Relaxed structures from a DFT study of the reaction O-Hf(OMe)3* + H2O → O-Hf(OH)(OMe)2* + MeOH (co-reactant's ligand exchange; following O-H* + Hf(OMe)4 → O-Hf(OMe)3* + MeOH; the grafted Hf is bonded to one O and one OH of the surface) on α-cristobalite SiO2(101) with 4.9 single silanols per nm²

They can include metastable forms and reference structures, such as a clean host or a free molecule. Learned potentials proposed many of the starting structures, and made any amorphous part.

A slab (C3H24HfO67Si32), relaxed in r2SCAN+rVV10 with the first 40 atoms held:
127
Lattice="12.8567 0 0 -2.0524 12.6918 0 0 0 25" pbc="T T F"
H 7.08 2.814 6
H 3.353 5.987 6
H -0.375 9.16 6
H 8.755 12.333 6
H 1.73 0.184 6.474
H 10.859 3.357 6.474
H 7.132 6.53 6.474
H 3.405 9.703 6.474
O 5.86 1.102 7.332
O 2.133 4.275 7.332
O 11.262 7.448 7.332
O 7.535 10.621 7.332
Si 6.589 2.542 7.355
Si 2.862 5.715 7.355
Si -0.866 8.888 7.355
Si 8.264 12.061 7.355
Si 2.254 0.295 7.843
O 9.267 0.518 7.774
Si 11.383 3.467 7.843
O 5.539 3.691 7.774
Si 7.656 6.64 7.843
O 1.812 6.864 7.774
Si 3.929 9.813 7.843
O 10.941 10.037 7.774
O 0 2.816 7.898
O 9.129 5.989 7.898
O 5.402 9.162 7.898
O 1.675 12.335 7.898
Si 5.232 0.017 8.345
O 2.383 1.84 8.29
Si 1.505 3.19 8.345
O 11.512 5.013 8.29
Si 10.634 6.363 8.345
O 7.785 8.186 8.29
Si 6.907 9.536 8.345
O 4.058 11.358 8.29
O 7.806 2.577 8.414
O 4.078 5.75 8.414
O 0.351 8.923 8.414
O 9.481 12.096 8.414
Si 9.107 1.72 8.852
O 10.407 2.677 8.864
Si 5.379 4.893 8.851
O 6.68 5.85 8.862
Si 1.65 8.063 8.851
O 2.951 9.021 8.863
Si 10.781 11.237 8.853
O -0.776 12.195 8.863
O 5.217 0.674 9.818
O 1.525 3.835 9.821
O 10.656 7.008 9.822
O 6.913 10.184 9.825
O 5.206 4.312 10.348
O 1.464 7.453 10.334
O 10.59 10.657 10.349
O 8.937 1.144 10.356
O 9.182 5.37 11.247
Si 4.551 0.465 11.272
O 0.072 2.186 11.252
Si 0.852 3.606 11.263
Si 9.981 6.78 11.263
O 5.451 8.552 11.264
Si 6.255 9.954 11.276
O 1.725 11.739 11.283
O 3.56 1.684 11.635
O -0.172 4.816 11.581
O 8.971 7.997 11.59
O 5.248 11.169 11.633
Si 9.421 1.377 11.886
Si 5.675 4.553 11.879
Si 1.939 7.696 11.864
Si 11.086 10.869 11.879
O 3.407 7.077 12.129
O -0.307 10.245 12.116
O 10.883 0.766 12.166
O 9.525 2.946 12.243
O 7.139 3.93 12.16
O 5.809 6.124 12.218
O 2.068 9.267 12.177
O -1.653 12.439 12.237
O 5.762 0.512 12.353
Si 12.44 1.128 12.387
O 1.999 3.646 12.398
Si 8.686 4.318 12.381
O 11.136 6.795 12.396
Si 4.946 7.479 12.378
O 7.424 9.977 12.395
Si 1.241 10.642 12.389
Si -0.391 5.936 12.735
Si 8.748 9.114 12.744
Si 5.014 12.341 12.716
O 8.358 0.605 12.841
Si 3.333 2.812 12.789
O 4.612 3.807 12.839
O 0.879 6.932 12.824
O 10.022 10.105 12.835
O 1.542 11.22 13.845
O -0.163 1.785 13.856
O 8.926 4.98 13.852
O 5.153 8.119 13.86
H 0.749 1.752 14.181
O 3.008 2.168 14.23
H 9.84 4.952 14.169
O -0.738 5.212 14.154
H 6.06 8.128 14.191
O 8.4 8.39 14.161
O 4.614 11.69 14.177
H -0.301 4.375 14.345
H 8.792 7.527 14.329
H 6.231 2.337 14.538
H 5.018 10.877 14.513
H 3.74 1.74 14.746
O 5.022 0.947 15.476
C 6.123 1.834 15.505
Hf 2.565 11.7 15.463
H 7.053 1.3 15.72
O 3.762 10.335 16.183
H 5.969 2.594 16.276
H 3.843 8.311 16.526
O 1.171 11.629 16.751
H -0.856 11.397 16.949
C 3.699 9.247 17.073
C 0.019 11.699 17.533
H 2.733 9.209 17.588
H 4.488 9.334 17.825
H 1.915 0.028 17.894
H 0.105 11.035 18.398

A slab (C3H24HfO67Si32), relaxed in r2SCAN+rVV10 with the first 40 atoms held:
127
Lattice="12.8567 0 0 -2.0524 12.6918 0 0 0 25" pbc="T T F"
H 7.08 2.814 6
H 3.353 5.987 6
H -0.375 9.16 6
H 8.755 12.333 6
H 1.73 0.184 6.474
H 10.859 3.357 6.474
H 7.132 6.53 6.474
H 3.405 9.703 6.474
O 5.86 1.102 7.332
O 2.133 4.275 7.332
O 11.262 7.448 7.332
O 7.535 10.621 7.332
Si 6.589 2.542 7.355
Si 2.862 5.715 7.355
Si -0.866 8.888 7.355
Si 8.264 12.061 7.355
Si 2.254 0.295 7.843
O 9.267 0.518 7.774
Si 11.383 3.467 7.843
O 5.539 3.691 7.774
Si 7.656 6.64 7.843
O 1.812 6.864 7.774
Si 3.929 9.813 7.843
O 10.941 10.037 7.774
O 0 2.816 7.898
O 9.129 5.989 7.898
O 5.402 9.162 7.898
O 1.675 12.335 7.898
Si 5.232 0.017 8.345
O 2.383 1.84 8.29
Si 1.505 3.19 8.345
O 11.512 5.013 8.29
Si 10.634 6.363 8.345
O 7.785 8.186 8.29
Si 6.907 9.536 8.345
O 4.058 11.358 8.29
O 7.806 2.577 8.414
O 4.078 5.75 8.414
O 0.351 8.923 8.414
O 9.481 12.096 8.414
Si 9.107 1.72 8.852
O 10.407 2.677 8.864
Si 5.379 4.892 8.851
O 6.679 5.85 8.862
Si 1.65 8.063 8.851
O 2.951 9.021 8.863
Si 10.781 11.237 8.853
O -0.776 12.195 8.863
O 5.217 0.673 9.819
O 1.526 3.836 9.821
O 10.656 7.008 9.822
O 6.912 10.184 9.825
O 5.206 4.31 10.347
O 1.464 7.454 10.334
O 10.591 10.658 10.349
O 8.937 1.144 10.356
O 9.183 5.371 11.246
Si 4.553 0.465 11.273
O 0.076 2.185 11.251
Si 0.854 3.606 11.263
Si 9.981 6.78 11.263
O 5.451 8.553 11.266
Si 6.256 9.954 11.277
O 1.729 11.738 11.288
O 3.56 1.683 11.635
O -0.172 4.815 11.582
O 8.972 7.997 11.591
O 5.25 11.171 11.635
Si 9.423 1.378 11.885
Si 5.676 4.551 11.878
Si 1.94 7.695 11.864
Si 11.087 10.868 11.879
O 3.407 7.075 12.129
O -0.306 10.245 12.115
O 10.885 0.767 12.163
O 9.528 2.947 12.241
O 7.14 3.928 12.159
O 5.81 6.123 12.215
O 2.069 9.265 12.179
O -1.651 12.438 12.239
O 5.765 0.516 12.352
Si 12.442 1.128 12.386
O 2.002 3.648 12.398
Si 8.687 4.318 12.38
O 11.137 6.795 12.395
Si 4.947 7.477 12.378
O 7.425 9.978 12.395
Si 1.242 10.64 12.392
Si -0.39 5.934 12.735
Si 8.749 9.114 12.744
Si 5.016 12.344 12.716
O 8.361 0.607 12.842
Si 3.334 2.811 12.789
O 4.615 3.805 12.839
O 0.88 6.93 12.824
O 10.023 10.104 12.836
O 1.54 11.215 13.85
O -0.163 1.786 13.855
O 8.926 4.98 13.851
O 5.152 8.111 13.862
H 0.748 1.753 14.18
O 3.007 2.167 14.229
H 9.84 4.952 14.168
O -0.738 5.211 14.154
H 6.061 8.128 14.191
O 8.399 8.39 14.161
O 4.615 11.698 14.178
H -0.302 4.374 14.345
H 8.79 7.527 14.33
H 6.212 2.319 14.54
H 5.017 10.888 14.525
H 3.731 1.727 14.745
O 5.007 0.931 15.488
C 6.102 1.827 15.512
Hf 2.573 11.679 15.465
H 7.035 1.303 15.739
O 3.793 10.314 16.153
H 5.937 2.594 16.272
H 3.83 8.28 16.443
O 1.202 11.576 16.774
C 3.745 9.205 17.019
H -0.816 11.36 17.063
H 2.809 9.183 17.588
C 0.094 11.602 17.62
H 4.579 9.25 17.727
H -0.023 12.594 18.066
H 0.213 10.872 18.426

A slab (C3H24HfO67Si32), relaxed in r2SCAN+rVV10 with the first 40 atoms held:
127
Lattice="12.8567 0 0 -2.0524 12.6918 0 0 0 25" pbc="T T F"
H 7.08 2.814 6
H 3.353 5.987 6
H -0.375 9.16 6
H 8.755 12.333 6
H 1.73 0.184 6.474
H 10.859 3.357 6.474
H 7.132 6.53 6.474
H 3.405 9.703 6.474
O 5.86 1.102 7.332
O 2.133 4.275 7.332
O 11.262 7.448 7.332
O 7.535 10.621 7.332
Si 6.589 2.542 7.355
Si 2.862 5.715 7.355
Si -0.866 8.888 7.355
Si 8.264 12.061 7.355
Si 2.254 0.295 7.843
O 9.267 0.518 7.774
Si 11.383 3.467 7.843
O 5.539 3.691 7.774
Si 7.656 6.64 7.843
O 1.812 6.864 7.774
Si 3.929 9.813 7.843
O 10.941 10.037 7.774
O 0 2.816 7.898
O 9.129 5.989 7.898
O 5.402 9.162 7.898
O 1.675 12.335 7.898
Si 5.232 0.017 8.345
O 2.383 1.84 8.29
Si 1.505 3.19 8.345
O 11.512 5.013 8.29
Si 10.634 6.363 8.345
O 7.785 8.186 8.29
Si 6.907 9.536 8.345
O 4.058 11.358 8.29
O 7.806 2.577 8.414
O 4.078 5.75 8.414
O 0.351 8.923 8.414
O 9.481 12.096 8.414
Si 9.108 1.721 8.849
Si 1.648 8.063 8.848
Si 10.78 11.238 8.849
O 10.407 2.677 8.863
Si 5.377 4.894 8.854
O 6.681 5.848 8.863
O 2.951 9.019 8.865
O -0.774 12.193 8.863
O 5.246 0.662 9.826
O 1.546 3.835 9.822
O 10.637 7.004 9.827
O 6.931 10.155 9.835
O 8.941 1.136 10.349
O 1.431 7.461 10.329
O 10.579 10.661 10.341
O 5.187 4.33 10.355
O 0.1 2.167 11.223
Si 4.585 0.417 11.275
Si 0.883 3.584 11.266
O 9.202 5.371 11.288
Si 9.997 6.781 11.29
O 5.477 8.516 11.298
Si 6.296 9.907 11.292
O 1.772 11.683 11.251
O -0.137 4.787 11.604
O 8.996 7.997 11.647
O 5.288 11.135 11.629
O 3.586 1.62 11.651
Si 1.944 7.661 11.85
Si 9.451 1.375 11.868
Si 5.681 4.533 11.886
Si -1.751 10.87 11.858
O 3.41 7.02 12.045
O -0.291 10.214 12.044
O 10.912 0.749 12.13
O 7.146 3.891 12.102
O 9.548 2.938 12.228
O 2.095 9.228 12.207
O -1.604 12.437 12.22
O 5.807 6.093 12.284
Si 1.247 10.6 12.348
O 5.78 0.434 12.379
Si 12.467 1.116 12.36
O 2.031 3.59 12.403
Si 8.681 4.296 12.387
O 11.182 6.782 12.389
Si 4.929 7.445 12.397
O 7.45 9.944 12.42
Si 5.073 12.313 12.699
O 8.393 0.598 12.83
Si 3.362 2.756 12.796
O 4.639 3.751 12.842
Si -0.367 5.909 12.752
O 0.909 6.903 12.836
Si 8.803 9.125 12.802
O 10.06 10.137 12.843
O -0.158 1.786 13.828
O 1.497 11.206 13.81
O 8.815 4.898 13.885
O 5.146 8.041 13.883
H 0.746 1.739 14.171
O 3.043 2.102 14.238
H 9.702 5.1 14.206
O -0.696 5.194 14.175
O 4.752 11.618 14.177
H -0.362 4.301 14.31
O 8.672 8.488 14.281
H 4.535 8.653 14.344
H 7.92 7.911 14.443
H 5.265 10.838 14.43
H 6.094 2.264 14.621
H 3.731 1.571 14.701
Hf 2.703 11.418 15.331
O 5.064 0.676 15.452
C 6.076 1.66 15.534
O 3.771 9.724 15.587
H 7.061 1.203 15.661
H 3.168 7.804 16.083
H 5.885 2.323 16.382
C 3.58 8.699 16.557
O 1.577 11.187 16.841
H 4.54 8.439 17.009
H 2.892 9.025 17.34
H -0.347 11.198 17.544
C 0.674 11.381 17.89
H 0.741 12.405 18.268
H 0.888 10.691 18.711

A slab (C3H24HfO67Si32), relaxed in r2SCAN+rVV10 with the first 40 atoms held:
127
Lattice="12.8567 0 0 -2.0524 12.6918 0 0 0 25" pbc="T T F"
H 7.08 2.814 6
H 3.353 5.987 6
H -0.375 9.16 6
H 8.755 12.333 6
H 1.73 0.184 6.474
H 10.859 3.357 6.474
H 7.132 6.53 6.474
H 3.405 9.703 6.474
O 5.86 1.102 7.332
O 2.133 4.275 7.332
O 11.262 7.448 7.332
O 7.535 10.621 7.332
Si 6.589 2.542 7.355
Si 2.862 5.715 7.355
Si -0.866 8.888 7.355
Si 8.264 12.061 7.355
Si 2.254 0.294 7.843
O 9.266 0.518 7.774
Si 11.383 3.467 7.843
O 5.539 3.691 7.774
Si 7.656 6.64 7.843
O 1.812 6.864 7.774
Si 3.929 9.813 7.843
O 10.942 10.037 7.774
O 0 2.816 7.898
O 9.129 5.989 7.898
O 5.402 9.162 7.898
O 1.675 12.335 7.898
Si 5.232 0.017 8.345
O 2.383 1.84 8.29
Si 1.505 3.19 8.345
O 11.512 5.013 8.29
Si 10.634 6.363 8.345
O 7.785 8.186 8.29
Si 6.907 9.536 8.345
O 4.058 11.358 8.29
O 7.806 2.577 8.414
O 4.078 5.75 8.414
O 0.351 8.923 8.414
O 9.48 12.096 8.414
Si 9.107 1.719 8.852
O 10.407 2.677 8.864
Si 5.379 4.893 8.851
O 6.679 5.85 8.863
Si 1.65 8.063 8.851
O 2.952 9.021 8.863
Si 10.781 11.237 8.853
O -0.776 12.195 8.864
O 5.218 0.674 9.818
O 1.526 3.836 9.821
O 10.655 7.009 9.822
O 6.912 10.186 9.825
O 5.207 4.311 10.348
O 1.464 7.456 10.335
O 10.59 10.658 10.349
O 8.937 1.142 10.356
O 9.18 5.375 11.249
Si 4.552 0.469 11.273
O 0.07 2.19 11.253
Si 0.852 3.609 11.264
Si 9.98 6.784 11.264
O 5.45 8.556 11.265
Si 6.254 9.958 11.275
O 1.726 11.742 11.288
O 3.56 1.688 11.632
O -0.17 4.821 11.58
O 8.973 8.002 11.59
O 5.248 11.174 11.631
Si 9.421 1.379 11.885
Si 5.675 4.554 11.879
Si 1.939 7.699 11.865
Si 11.086 10.871 11.879
O 3.407 7.08 12.131
O -0.308 10.247 12.117
O 10.883 0.768 12.167
O 9.525 2.949 12.236
O 7.138 3.932 12.164
O 5.808 6.127 12.214
O 2.068 9.27 12.18
O -1.652 12.441 12.234
O 5.763 0.518 12.353
Si 12.44 1.131 12.387
O 1.999 3.648 12.399
Si 8.687 4.319 12.382
O 11.136 6.798 12.396
Si 4.946 7.482 12.378
O 7.423 9.982 12.394
Si 1.24 10.644 12.392
Si -0.391 5.939 12.734
Si 8.747 9.119 12.744
Si 5.014 12.345 12.714
O 8.359 0.609 12.841
Si 3.333 2.814 12.788
O 4.612 3.81 12.839
O 0.879 6.935 12.825
O 10.021 10.109 12.836
O -0.163 1.783 13.858
O 8.93 4.975 13.854
O 5.155 8.118 13.861
O 1.538 11.219 13.85
H 0.749 1.75 14.181
O 3.011 2.167 14.229
H 9.846 4.951 14.167
O -0.739 5.215 14.153
H 6.063 8.131 14.189
O 8.392 8.397 14.161
O 4.614 11.694 14.175
H -0.297 4.382 14.349
H 8.796 7.541 14.339
H 5.013 10.879 14.513
H 6.182 2.385 14.563
H 3.741 1.734 14.744
O 5.018 0.943 15.478
C 6.115 1.836 15.507
Hf 2.573 11.693 15.463
H 7.056 1.299 15.66
O 3.782 10.326 16.163
H 5.986 2.556 16.319
H 3.821 8.296 16.482
O 1.2 11.611 16.772
C 3.735 9.23 17.045
H -0.808 11.346 17.078
H 2.799 9.215 17.614
C 0.091 11.667 17.613
H 4.568 9.285 17.752
H -0.065 12.689 17.974
H 0.233 11.013 18.478

A slab (C3H24HfO67Si32), relaxed in r2SCAN+rVV10 with the first 40 atoms held:
127
Lattice="12.8567 0 0 -2.0524 12.6918 0 0 0 25" pbc="T T F"
H 7.08 2.814 6
H 3.353 5.987 6
H -0.375 9.16 6
H 8.755 12.333 6
H 1.73 0.184 6.474
H 10.859 3.357 6.474
H 7.132 6.53 6.474
H 3.405 9.703 6.474
O 5.86 1.102 7.332
O 2.133 4.275 7.332
O 11.262 7.448 7.332
O 7.535 10.621 7.332
Si 6.589 2.542 7.355
Si 2.862 5.715 7.355
Si -0.866 8.888 7.355
Si 8.264 12.061 7.355
Si 2.254 0.295 7.843
O 9.267 0.518 7.774
Si 11.383 3.467 7.843
O 5.539 3.691 7.774
Si 7.656 6.64 7.843
O 1.812 6.864 7.774
Si 3.929 9.813 7.843
O 10.941 10.037 7.774
O 0 2.816 7.898
O 9.129 5.989 7.898
O 5.402 9.162 7.898
O 1.675 12.335 7.898
Si 5.232 0.017 8.345
O 2.383 1.84 8.29
Si 1.505 3.19 8.345
O 11.512 5.013 8.29
Si 10.634 6.363 8.345
O 7.785 8.186 8.29
Si 6.907 9.536 8.345
O 4.058 11.358 8.29
O 7.806 2.577 8.414
O 4.078 5.75 8.414
O 0.351 8.923 8.414
O 9.481 12.096 8.414
Si 9.108 1.721 8.847
Si 1.647 8.062 8.849
O 10.407 2.677 8.864
Si 5.377 4.893 8.854
O 6.68 5.848 8.862
O 2.951 9.019 8.865
Si 10.781 11.238 8.85
O -0.774 12.194 8.863
O 5.241 0.659 9.827
O 1.55 3.836 9.821
O 10.635 7.007 9.825
O 6.929 10.152 9.837
O 8.939 1.137 10.346
O 1.429 7.459 10.33
O 10.587 10.667 10.346
O 5.193 4.326 10.354
O 0.105 2.165 11.219
Si 4.584 0.42 11.278
Si 0.884 3.585 11.263
O 9.194 5.379 11.286
Si 9.994 6.787 11.287
O 5.462 8.528 11.309
Si 6.291 9.914 11.294
O 1.777 11.683 11.27
O -0.145 4.783 11.592
O 8.996 8.005 11.643
O 5.291 11.149 11.626
O 3.583 1.624 11.653
Si 9.454 1.381 11.863
Si 5.683 4.535 11.886
Si 1.94 7.652 11.853
Si -1.75 10.875 11.866
O 3.407 7.014 12.047
O 10.913 0.755 12.123
O 7.147 3.894 12.112
O -0.29 10.222 12.064
O 9.554 2.946 12.216
O 2.088 9.218 12.212
O -1.604 12.442 12.236
O 5.809 6.098 12.274
O 5.784 0.452 12.377
Si 12.467 1.121 12.36
O 2.028 3.594 12.404
Si 8.684 4.3 12.386
O 11.18 6.784 12.384
Si 4.925 7.444 12.4
O 7.444 9.947 12.424
Si 1.251 10.596 12.364
Si -0.374 5.901 12.745
Si 5.075 12.329 12.696
O 8.398 0.61 12.83
Si 3.36 2.762 12.796
O 4.637 3.756 12.841
O 0.907 6.888 12.837
Si 8.8 9.129 12.801
O 10.054 10.143 12.844
O -0.166 1.802 13.826
O 1.514 11.189 13.829
O 8.835 4.898 13.885
O 5.142 8.02 13.894
H 0.733 1.747 14.18
O 3.041 2.11 14.239
H 9.729 5.085 14.197
O -0.716 5.171 14.159
O 4.753 11.639 14.174
H -0.397 4.269 14.276
O 8.671 8.488 14.278
H 7.933 7.892 14.434
H 4.556 8.657 14.351
H 5.275 10.871 14.445
H 6.087 2.27 14.64
H 3.725 1.577 14.703
Hf 2.724 11.419 15.347
O 5.061 0.679 15.468
C 6.066 1.668 15.555
O 3.842 9.759 15.615
H 7.055 1.219 15.69
H 3.379 7.834 16.23
H 5.866 2.333 16.4
C 3.754 8.776 16.64
O 1.613 11.164 16.865
H 4.748 8.597 17.06
H 3.081 9.1 17.437
H -0.26 11.012 17.681
C 0.763 11.27 17.967
H 0.769 12.291 18.36
H 1.083 10.589 18.762

A slab (C3H26HfO68Si32), relaxed in r2SCAN+rVV10 with the first 40 atoms held:
130
Lattice="12.8567 0 0 -2.0524 12.6918 0 0 0 25" pbc="T T F"
H 7.08 2.814 6
H 3.353 5.987 6
H -0.375 9.16 6
H 8.755 12.333 6
H 1.73 0.184 6.474
H 10.859 3.357 6.474
H 7.132 6.53 6.474
H 3.405 9.703 6.474
O 5.86 1.102 7.332
O 2.133 4.275 7.332
O 11.262 7.448 7.332
O 7.535 10.621 7.332
Si 6.589 2.542 7.355
Si 2.862 5.715 7.355
Si -0.866 8.888 7.355
Si 8.264 12.061 7.355
Si 2.254 0.295 7.843
O 9.267 0.518 7.774
Si 11.383 3.467 7.843
O 5.539 3.691 7.774
Si 7.656 6.64 7.843
O 1.812 6.864 7.774
Si 3.929 9.813 7.843
O 10.941 10.037 7.774
O 0 2.816 7.898
O 9.129 5.989 7.898
O 5.402 9.162 7.898
O 1.675 12.335 7.898
Si 5.232 0.017 8.345
O 2.383 1.84 8.29
Si 1.505 3.19 8.345
O 11.512 5.013 8.29
Si 10.634 6.363 8.345
O 7.785 8.186 8.29
Si 6.907 9.536 8.345
O 4.058 11.358 8.29
O 7.806 2.577 8.414
O 4.078 5.75 8.414
O 0.351 8.923 8.414
O 9.481 12.096 8.414
Si 1.652 8.067 8.85
Si 9.108 1.72 8.853
O 10.406 2.678 8.863
Si 5.378 4.89 8.851
O 6.677 5.85 8.863
O 2.955 9.021 8.864
Si 10.78 11.237 8.855
O -0.775 12.193 8.863
O 5.212 0.671 9.817
O 1.526 3.851 9.811
O 10.657 7.01 9.822
O 6.906 10.175 9.828
O 5.197 4.291 10.34
O 8.946 1.15 10.36
O 1.477 7.492 10.352
O 10.585 10.661 10.353
O 0.096 2.177 11.234
O 9.161 5.383 11.235
Si 4.557 0.451 11.275
Si 0.858 3.606 11.253
Si 9.974 6.783 11.26
O 5.447 8.573 11.313
Si 6.254 9.979 11.285
O 1.757 11.706 11.285
O 3.548 1.657 11.632
O -0.184 4.802 11.569
O 8.972 8.006 11.587
O 5.259 11.206 11.617
Si 9.437 1.397 11.887
Si 5.663 4.519 11.873
Si 1.922 7.694 11.891
Si 11.084 10.873 11.883
O 7.136 3.918 12.149
O -0.306 10.255 12.11
O 10.899 0.791 12.173
O 9.537 2.968 12.234
O 5.791 6.101 12.187
O 3.4 7.106 12.189
O -1.654 12.44 12.246
O 5.775 0.518 12.341
O 2.032 9.25 12.314
Si 12.459 1.141 12.387
O 2.014 3.664 12.374
Si 8.677 4.326 12.371
O 11.129 6.782 12.395
Si 4.958 7.461 12.386
O 7.433 10.001 12.391
Si 1.227 10.678 12.437
Si -0.409 5.907 12.733
Si 8.746 9.123 12.74
Si 5.034 12.368 12.721
Si 3.317 2.786 12.787
O 4.61 3.772 12.838
O 0.868 6.899 12.828
O 10.028 10.099 12.844
O 8.379 0.63 12.851
O -0.126 1.819 13.842
O 8.908 4.998 13.839
O 5.214 8.036 13.9
O 1.526 11.275 13.873
O -0.758 5.173 14.144
O 8.358 8.389 14.146
H 0.795 1.795 14.152
O 2.938 2.143 14.208
H 9.816 4.955 14.171
H 6.144 8.142 14.157
H 2.574 9.137 14.182
O 4.659 11.685 14.159
H -0.349 4.317 14.316
H 8.756 7.529 14.322
H 3.61 1.579 14.703
H 6.204 2.074 14.655
H 3.926 8.933 14.88
H 5.242 11.557 14.93
O 3.037 9.311 15.018
O 4.77 0.807 15.452
Hf 2.692 11.503 15.547
C 5.807 1.753 15.625
H 5.422 2.636 16.143
H 6.624 1.328 16.217
O 4.389 11.238 16.589
O 1.405 11.188 16.902
H -0.374 10.278 17.358
C 0.298 11.053 17.738
H 5.093 9.72 17.8
H -0.256 11.995 17.797
C 4.7 10.741 17.866
H 5.463 11.366 18.341
H 3.817 10.725 18.515
H 0.614 10.773 18.747

A slab (C3H26HfO68Si32), relaxed in r2SCAN+rVV10 with the first 40 atoms held:
130
Lattice="12.8567 0 0 -2.0524 12.6918 0 0 0 25" pbc="T T F"
H 7.08 2.814 6
H 3.353 5.987 6
H -0.375 9.16 6
H 8.755 12.333 6
H 1.73 0.184 6.474
H 10.859 3.357 6.474
H 7.132 6.53 6.474
H 3.405 9.703 6.474
O 5.86 1.102 7.332
O 2.133 4.275 7.332
O 11.262 7.448 7.332
O 7.535 10.621 7.332
Si 6.589 2.542 7.355
Si 2.862 5.715 7.355
Si -0.866 8.888 7.355
Si 8.264 12.061 7.355
Si 2.254 0.295 7.843
O 9.267 0.518 7.774
Si 11.383 3.467 7.843
O 5.539 3.691 7.774
Si 7.656 6.64 7.843
O 1.812 6.864 7.774
Si 3.929 9.813 7.843
O 10.941 10.037 7.774
O 0 2.816 7.898
O 9.129 5.989 7.898
O 5.402 9.162 7.898
O 1.675 12.335 7.898
Si 5.232 0.017 8.345
O 2.383 1.84 8.29
Si 1.505 3.19 8.345
O 11.512 5.013 8.29
Si 10.634 6.363 8.345
O 7.785 8.186 8.29
Si 6.907 9.536 8.345
O 4.058 11.358 8.29
O 7.806 2.577 8.414
O 4.078 5.75 8.414
O 0.351 8.923 8.414
O 9.481 12.096 8.414
Si 1.652 8.067 8.85
Si 9.108 1.72 8.853
O 10.407 2.678 8.863
Si 5.378 4.89 8.851
O 6.677 5.85 8.863
O 2.955 9.021 8.864
Si 10.78 11.237 8.855
O -0.775 12.193 8.863
O 5.213 0.671 9.817
O 1.525 3.852 9.811
O 10.658 7.009 9.822
O 6.906 10.174 9.828
O 5.197 4.293 10.34
O 8.946 1.149 10.36
O 1.476 7.492 10.352
O 10.586 10.661 10.352
O 0.094 2.179 11.233
O 9.161 5.384 11.237
Si 4.558 0.451 11.275
Si 0.858 3.607 11.253
Si 9.974 6.784 11.26
O 5.45 8.571 11.316
Si 6.255 9.977 11.287
O 1.759 11.706 11.286
O 3.548 1.656 11.632
O -0.184 4.804 11.57
O 8.974 8.008 11.585
O 5.26 11.204 11.62
Si 9.437 1.396 11.886
Si 5.664 4.519 11.874
Si 1.922 7.694 11.891
Si 11.086 10.874 11.881
O 7.136 3.917 12.149
O -0.304 10.255 12.108
O 10.899 0.789 12.171
O 9.538 2.967 12.232
O 5.791 6.1 12.191
O 3.4 7.104 12.187
O -1.652 12.441 12.243
O 5.776 0.519 12.341
O 2.033 9.25 12.315
Si 12.46 1.141 12.386
O 2.015 3.663 12.373
Si 8.678 4.325 12.371
O 11.128 6.783 12.395
Si 4.957 7.459 12.388
O 7.434 10 12.392
Si 1.228 10.677 12.437
Si -0.408 5.908 12.733
Si 8.749 9.124 12.739
Si 5.034 12.368 12.722
Si 3.316 2.786 12.787
O 4.611 3.77 12.838
O 0.868 6.9 12.829
O 10.03 10.101 12.843
O 8.38 0.629 12.851
O -0.126 1.817 13.842
O 8.908 4.993 13.841
O 5.209 8.036 13.903
O 1.524 11.273 13.875
O -0.758 5.175 14.145
O 8.367 8.389 14.145
H 0.794 1.79 14.154
O 2.938 2.144 14.208
H 9.817 4.951 14.172
H 6.138 8.139 14.162
H 2.567 9.136 14.194
O 4.658 11.688 14.162
H -0.345 4.322 14.319
H 8.771 7.533 14.326
H 3.61 1.58 14.705
H 6.205 2.081 14.67
H 3.921 8.935 14.886
H 5.247 11.558 14.928
O 3.033 9.313 15.027
O 4.767 0.812 15.457
Hf 2.688 11.507 15.55
C 5.805 1.755 15.637
H 6.62 1.326 16.229
H 5.419 2.636 16.159
O 4.382 11.243 16.595
O 1.4 11.198 16.905
H -0.518 10.556 17.243
H 4.893 9.674 17.843
C 0.311 11.046 17.762
C 4.685 10.751 17.876
H -0.031 12.021 18.122
H 5.573 11.254 18.273
H 0.59 10.434 18.625
H 3.857 10.914 18.575
